Crystal record: K2Li2CuPdS4 (Cm)

This crystal was derived from KNaPdS2 (Cmc21; itself a constructed crystal) by replacing 50% of the Pd by Cu in an ordered pattern, then replacing Na by Li.

We optimised the atoms and lattice with plane-wave r2SCAN, keeping the symmetry. For comparison we relaxed it with PBEsol and the machine-learned potential MACE-MPA-0.

Computing times, on virtual CPUs of a shared Intel Xeon server
Method | k-points | One run
r2SCAN | 9×9×3 | 4.3 min on 2 CPUs
PBEsol | 9×9×3 | 3.4 min on 2 CPUs
r2SCAN+D3(BJ) | 9×9×3 | 4.6 min on 1 CPU
HSE06 | 9×9×3 | 4.7 min on 8 CPUs
MACE-MPA-0 | n/a | under 1 s on 1 CPU
PBEsol+DMFT (w2dynamics) | 10×10×2 | not given
One run is the wall time to compute the 10-atom cell from scratch, at fixed geometry with those k-points, plus any analysis of its bands, orbitals and charges, which differs between methods. DMFT's k-points and times are for primitive cells, which can have fewer atoms, and one run covers its bands and all the iterations of its loop.

The cell's proportions changed by 55% as it relaxed. The formation energy's elemental references include the S8 molecule. The density of states is a broadened average over interpolated bands, and can be 20% or more from the value at the Fermi level itself.

data_K2Li2CuPdS4
_symmetry_space_group_name_H-M 'Cm'
_symmetry_Int_Tables_number 8
_cell_length_a 8.797
_cell_length_b 3.511
_cell_length_c 13.905
_cell_angle_alpha 90
_cell_angle_beta 92.52
_cell_angle_gamma 90
loop_
_atom_site_label
_atom_site_fract_x
_atom_site_fract_y
_atom_site_fract_z
Li1 0.4514 0 0.2489
Li2 0.5407 0 0.7537
S1 0.2384 0 0.7033
S2 0.752 0 0.2126
S3 0.4178 0 0.906
S4 0.5838 0 0.4044
K1 0.1369 0 0.03
K2 0.8808 0 0.5348
Cu1 0.1744 0 0.3159
Pd1 0.8238 0 0.809

Property | r2SCAN | PBEsol | MACE-MPA-0
Formation energy (eV/atom) | −0.970 | −0.846 | −0.831
Volume per atom (Å³) | 21.46 | 21.07 | 22.32
Bulk modulus (GPa) | n/a | n/a | 22
Density of states at E_F (states/eV per atom) | 0.25 | 0.24 | n/a

It has no band gap in r2SCAN, and the states at the Fermi level are mainly S p and Cu d. It has none in HSE06 either. Dynamical mean-field theory (PBEsol+DMFT in w2dynamics; U = 9.4 eV and J = 0.98 eV on Cu d; U = 5.1 eV and J = 0.7 eV on Pd d; a static U of 3 eV on S p) describes the paramagnet at 600 K. Such results depend on U and J, and some true Mott insulators stay metals. The paramagnet is a Fermi liquid. It has a mass enhancement of 1.0 and no large unscreened d moment.

At 0 K, MACE-MPA-0 finds no imaginary vibration in a supercell of 40 atoms.